Relaxed structures from a DFT study of one Mo atom on free-standing graphene with a six-atom hole (one ring) whose 6 rim atoms each carry one F

They can include metastable forms and reference structures, such as a clean host or a free molecule. Learned potentials proposed many of the starting structures, and made any amorphous part.

A slab (C66F6Mo, net moment 2 μB), relaxed in r2SCAN+rVV10:
73
Lattice="14.7285 0 0 -7.3642 12.7552 0 0 0 14" pbc="T T F"
F 7.364 10.91 5.495
F 1.497 0.86 5.599
F 13.231 0.861 5.592
C 2.542 1.467 6.163
C 12.185 1.468 6.155
C -1.223 9.209 6.25
C 1.221 9.209 6.248
C -0.001 9.919 6.229
C -1.226 4.968 6.309
C 1.225 4.968 6.31
C -2.46 5.671 6.347
C -0.001 5.673 6.283
C 2.458 5.671 6.348
C -2.457 7.084 6.319
C -0.001 7.091 6.25
C 2.456 7.085 6.319
C -1.227 7.795 6.256
C 1.225 7.795 6.255
C -2.449 9.918 6.314
C 2.447 9.918 6.311
C -2.445 11.332 6.318
C -0.001 11.341 6.269
C 2.443 11.332 6.312
C -1.223 12.05 6.321
C 1.22 12.051 6.317
C 3.696 0.72 6.386
C 6.142 0.707 6.449
C 8.585 0.707 6.445
C 11.031 0.72 6.376
C 2.466 2.839 6.392
C 12.261 2.839 6.386
C -1.227 3.556 6.417
C 1.225 3.556 6.42
C -3.68 7.789 6.411
C 3.678 7.789 6.411
C -3.668 9.208 6.411
C 3.667 9.208 6.409
C -3.665 12.042 6.438
C 3.663 12.043 6.429
C 4.918 1.424 6.486
C 7.363 1.416 6.492
C 9.809 1.425 6.478
C 4.914 2.838 6.516
C 7.363 2.836 6.544
C 9.813 2.838 6.511
C 3.689 3.544 6.498
C 6.141 3.546 6.548
C 8.585 3.546 6.546
C 11.037 3.544 6.493
C 3.681 4.964 6.476
C 11.046 4.964 6.473
C 4.906 5.666 6.531
C 9.821 5.666 6.529
C 4.904 7.081 6.529
C 9.823 7.081 6.528
C 7.364 9.934 6.47
C 6.137 4.958 6.564
C 8.589 4.958 6.562
C 7.363 5.666 6.571
C 7.363 7.078 6.588
C 6.131 7.783 6.61
C 8.595 7.784 6.607
C -4.882 9.914 6.601
C 4.88 9.915 6.601
C -0.001 2.938 6.652
C 6.128 9.203 6.672
C 8.599 9.202 6.666
C -4.795 11.296 6.724
C 4.793 11.296 6.718
F -0.002 1.735 7.237
F -5.845 11.943 7.294
F 5.842 11.946 7.288
Mo 7.35 10.174 8.505

A slab (C66F6Mo, net moment 2 μB), relaxed in r2SCAN+rVV10:
73
Lattice="14.7285 0 0 -7.3642 12.7552 0 0 0 14" pbc="T T F"
F 1.528 0.878 5.781
F 13.199 0.879 5.78
F 7.364 11.013 5.809
C 2.563 1.468 6.382
C 12.163 1.468 6.379
C -0.001 5.678 6.368
C -0.001 7.108 6.362
C -1.227 7.8 6.389
C 1.225 7.8 6.389
C -1.224 9.211 6.416
C 1.222 9.211 6.415
C 7.363 9.819 6.404
C -0.001 9.921 6.418
C -1.235 4.96 6.482
C 1.233 4.96 6.481
C -2.468 7.084 6.485
C 2.466 7.084 6.484
C -3.677 9.213 6.523
C 3.675 9.213 6.521
C -2.453 9.92 6.48
C 2.45 9.92 6.478
C -2.447 11.331 6.525
C -0.001 11.342 6.5
C 2.444 11.331 6.523
C 3.706 0.715 6.628
C 11.02 0.714 6.626
C 2.494 2.829 6.638
C 12.232 2.829 6.636
C -1.247 3.53 6.642
C 1.245 3.53 6.642
C -2.48 5.677 6.57
C 2.477 5.677 6.569
C -3.687 7.79 6.565
C 3.685 7.79 6.564
C 6.138 9.201 6.641
C 8.588 9.201 6.642
C -4.897 9.919 6.646
C 4.894 9.919 6.644
C -3.666 12.037 6.642
C -1.221 12.05 6.567
C 1.219 12.05 6.566
C 3.663 12.037 6.64
C 6.145 0.702 6.736
C 8.581 0.702 6.735
C 3.685 4.971 6.75
C 4.905 7.088 6.741
C 9.821 7.088 6.742
C 4.921 1.42 6.77
C 7.363 1.411 6.803
C 9.805 1.42 6.768
C 4.92 2.836 6.82
C 9.807 2.836 6.819
C 3.701 3.541 6.783
C 11.025 3.541 6.782
C 11.041 4.971 6.75
C 4.909 5.677 6.811
C 9.817 5.677 6.812
C 7.363 7.088 6.825
C 6.139 7.794 6.778
C 8.587 7.794 6.779
C 7.363 2.837 6.876
C -0.001 2.904 6.904
C 6.145 3.548 6.876
C 8.581 3.548 6.876
C 6.14 4.963 6.881
C 8.587 4.963 6.881
C 7.363 5.669 6.879
C -4.819 11.291 6.868
C 4.816 11.291 6.865
F -5.861 11.9 7.438
F 5.858 11.9 7.435
F -0.001 1.667 7.469
Mo -0.002 4.506 8.22

A slab (C66F6Mo, net moment 4 μB), relaxed in r2SCAN+rVV10:
73
Lattice="14.7285 0 0 -7.3642 12.7552 0 0 0 14" pbc="T T F"
F 1.474 0.942 5.264
F 13.191 0.944 5.265
F 7.335 11.085 5.269
C 2.513 1.544 5.846
C 12.152 1.543 5.849
C -0.031 7.165 5.909
C -1.256 7.871 5.909
C 1.194 7.87 5.904
C -1.254 9.284 5.908
C 1.191 9.284 5.906
C 7.332 9.891 5.861
C -0.031 9.994 5.903
C 2.419 9.993 5.947
C -1.258 5.043 5.992
C 1.194 5.042 5.983
C -2.489 5.745 6.038
C -0.031 5.748 5.952
C 2.428 5.746 6.018
C -2.486 7.159 5.981
C 2.425 7.158 5.963
C -3.706 7.869 6.048
C 3.65 7.863 6.019
C -3.704 9.287 5.995
C 3.642 9.284 5.984
C -2.481 9.995 5.951
C -2.48 11.409 5.984
C -0.032 11.416 5.96
C 2.417 11.407 5.981
C -1.254 12.125 6.015
C 1.191 12.124 6.015
C 3.663 0.792 6.078
C 11.002 0.791 6.08
C 2.436 2.914 6.079
C 12.229 2.913 6.085
C -1.257 3.631 6.103
C 1.195 3.631 6.098
C 6.104 9.272 6.093
C 8.555 9.278 6.112
C -4.927 9.993 6.12
C 4.864 9.989 6.102
C -3.701 12.115 6.101
C 3.638 12.112 6.096
C 6.11 0.78 6.163
C 8.555 0.779 6.165
C 4.884 1.497 6.196
C 7.332 1.487 6.22
C 9.781 1.496 6.202
C 4.882 2.911 6.232
C 9.783 2.909 6.244
C 3.658 3.619 6.198
C 11.007 3.617 6.21
C 3.649 5.04 6.166
C 11.016 5.037 6.188
C 4.873 5.745 6.226
C 4.87 7.157 6.171
C 6.103 7.861 6.215
C 7.331 2.909 6.283
C -0.031 3.011 6.329
C 6.109 3.619 6.28
C 8.555 3.617 6.289
C 6.105 5.033 6.289
C 8.557 5.03 6.306
C 7.329 5.736 6.302
C 9.793 5.736 6.265
C 7.326 7.156 6.269
C 9.799 7.162 6.258
C 8.551 7.869 6.272
C -4.851 11.364 6.34
C 4.788 11.361 6.328
F -0.03 1.807 6.902
F -5.893 11.969 6.911
F 5.83 11.963 6.903
Mo 9.554 7.417 8.736

A slab (C66F6Mo), relaxed in r2SCAN+rVV10:
73
Lattice="14.7285 0 0 -7.3642 12.7552 0 0 0 14" pbc="T T F"
F 7.262 10.841 5.061
F 13.267 0.886 5.411
F 1.461 0.82 5.646
C 12.207 1.467 5.973
C 2.545 1.457 6.096
C -2.433 7.071 6.11
C 0.019 7.082 6.108
C -3.657 7.772 6.146
C -1.208 7.787 6.084
C 1.242 7.786 6.12
C -3.638 9.181 6.142
C -1.206 9.203 6.084
C 1.238 9.203 6.107
C -2.432 9.907 6.117
C 0.019 9.913 6.085
C 2.465 9.911 6.15
C -2.439 11.337 6.136
C 0.018 11.335 6.121
C 2.462 11.324 6.138
C 3.719 0.71 6.22
C 11.058 0.716 6.187
C 12.277 2.839 6.217
C -1.209 4.96 6.157
C 1.239 4.957 6.199
C -2.44 5.659 6.156
C 0.018 5.666 6.15
C 2.471 5.662 6.227
C 2.468 7.073 6.183
C 9.84 7.071 6.243
C 3.696 7.783 6.244
C 3.685 9.199 6.227
C 8.624 9.191 6.187
C -4.867 9.891 6.182
C 7.387 9.957 6.155
C -3.657 12.043 6.215
C -1.207 12.046 6.162
C 1.241 12.041 6.156
C 3.691 12.034 6.229
C 6.162 0.703 6.273
C 8.608 0.704 6.272
C 4.941 1.419 6.31
C 7.388 1.413 6.316
C 9.832 1.42 6.297
C 2.477 2.825 6.311
C 9.83 2.833 6.319
C 1.234 3.545 6.339
C 11.054 3.541 6.302
C -1.214 3.554 6.279
C 3.701 4.958 6.345
C 11.064 4.958 6.269
C 9.837 5.66 6.295
C 4.922 7.086 6.344
C 7.389 7.081 6.34
C 8.613 7.772 6.282
C 4.932 2.834 6.365
C 7.384 2.833 6.364
C 3.708 3.538 6.374
C 6.159 3.546 6.383
C 8.604 3.541 6.352
C 6.156 4.957 6.393
C 8.608 4.957 6.35
C 4.924 5.667 6.372
C 7.383 5.668 6.369
C 6.153 7.807 6.361
C 6.144 9.207 6.351
C 4.909 9.901 6.361
C -4.844 11.296 6.418
C 4.825 11.293 6.494
C 0.004 2.935 6.564
F 5.883 11.931 7.013
F -0.036 1.755 7.18
Mo -6.302 10.982 7.672
F -6.989 12.196 8.939

A slab (C66F6Mo), relaxed in r2SCAN+rVV10:
73
Lattice="14.7285 0 0 -7.3642 12.7552 0 0 0 14" pbc="T T F"
F 7.248 11.768 5.195
F 1.462 0.945 6.016
F 13.213 0.839 6.208
C 2.579 1.496 6.59
C 3.699 0.691 6.734
C -3.702 12.001 6.729
C 12.176 1.449 6.803
C 0.018 7.073 6.831
C -1.21 7.772 6.828
C 1.244 7.779 6.846
C -1.211 9.187 6.807
C -2.442 9.89 6.803
C 0.012 9.897 6.822
C -4.905 11.261 6.79
C -2.46 11.311 6.785
C 4.918 1.398 6.934
C 2.491 2.843 6.877
C 1.246 3.551 6.942
C -1.208 4.946 6.886
C 1.246 4.961 6.856
C -2.441 5.641 6.931
C 0.017 5.657 6.852
C 2.48 5.664 6.902
C -2.435 7.051 6.886
C 2.478 7.075 6.898
C -3.658 7.748 6.936
C -3.652 9.162 6.866
C 1.237 9.191 6.856
C -4.87 9.858 6.904
C 2.465 9.899 6.935
C -0.002 11.318 6.863
C -1.23 12.024 6.859
C 1.218 12.027 6.939
C 6.14 0.682 6.963
C 11.03 0.698 7.035
C 4.924 2.816 7.02
C 12.272 2.819 7.009
C -1.211 3.536 6.996
C 3.714 3.541 7.007
C 3.705 4.959 7.021
C 9.848 7.042 7.047
C 3.704 7.779 6.995
C 3.696 9.196 7.02
C 2.442 11.311 6.95
Mo 7.884 11.852 6.982
C 8.584 0.684 7.065
C 7.363 1.392 7.066
C 9.809 1.402 7.122
C 7.37 2.813 7.122
C 9.821 2.814 7.137
C 6.151 3.525 7.104
C 8.593 3.522 7.149
C 11.049 3.52 7.116
C 6.152 4.939 7.141
C 11.064 4.936 7.068
C 9.839 5.635 7.102
C 4.929 5.661 7.096
C 4.932 7.078 7.099
C 8.619 7.745 7.11
C 8.626 9.146 7.076
C 3.657 12.02 7.084
C 0.026 2.933 7.187
C 8.602 4.934 7.153
C 7.378 5.643 7.163
C 7.384 7.059 7.167
C 6.164 7.787 7.177
C 6.188 9.208 7.234
C 4.918 9.897 7.22
C 7.431 9.883 7.186
C 4.78 11.269 7.366
F 0.046 1.726 7.774
F 5.813 11.959 7.942
F -6.535 12.291 8.805

A slab (C66F6Mo), relaxed in r2SCAN+rVV10:
73
Lattice="14.7285 0 0 -7.3642 12.7552 0 0 0 14" pbc="T T F"
F 5.899 11.968 5.177
F -6.409 11.188 5.612
Mo 6.921 11.783 6.756
F 1.477 1.027 6.873
F 13.359 0.911 7.237
C 4.951 11.253 7.524
C 11.042 0.688 7.645
C 2.534 1.516 7.561
C 12.167 1.488 7.636
C 7.27 9.876 7.603
C 3.736 11.998 7.579
C 6.097 9.143 7.734
C -0.022 9.912 7.749
C 2.437 9.905 7.738
C 4.864 9.868 7.681
C -2.472 11.331 7.741
C 2.475 11.32 7.69
C 3.665 0.724 7.753
C 8.585 0.69 7.828
C 9.814 1.399 7.818
C -2.483 7.082 7.818
C -0.026 7.093 7.829
C -3.712 7.786 7.817
C -1.252 7.796 7.794
C 1.201 7.792 7.817
C -3.712 9.205 7.767
C -1.25 9.208 7.762
C 1.202 9.204 7.768
C 3.646 9.181 7.778
C 8.513 9.22 7.778
C -4.947 9.905 7.799
C -2.484 9.917 7.751
C -0.006 11.332 7.755
C -3.708 12.044 7.761
C -1.237 12.039 7.78
C 1.233 12.032 7.754
C 6.127 0.696 7.888
C 4.897 1.414 7.923
C 7.356 1.399 7.913
C 9.81 2.816 7.92
C 12.253 2.84 7.913
C 2.458 2.855 7.909
C -1.242 4.965 7.892
C 1.206 4.974 7.897
C -2.479 5.669 7.873
C -0.022 5.676 7.878
C 2.439 5.666 7.922
C 2.43 7.074 7.874
C 7.34 7.065 7.948
C 9.788 7.088 7.904
C 3.654 7.768 7.878
C 6.108 7.751 7.903
C 8.549 7.798 7.894
C -4.857 11.281 7.894
C 4.902 2.826 8.001
C 7.356 2.82 7.98
C 3.682 3.542 8.033
C 6.133 3.53 8.024
C 8.579 3.528 7.978
C 11.022 3.542 7.957
C -1.232 3.552 8.016
C 1.216 3.568 7.987
C 6.125 4.942 8.042
C 8.575 4.944 8.002
C 3.664 4.957 8.03
C 11.023 4.964 7.952
C 7.349 5.648 8.013
C 4.889 5.651 8.031
C 9.796 5.669 7.963
C 4.878 7.056 7.951
C 0.003 2.945 8.242
F -6.025 11.937 8.243
F 0.057 1.733 8.823
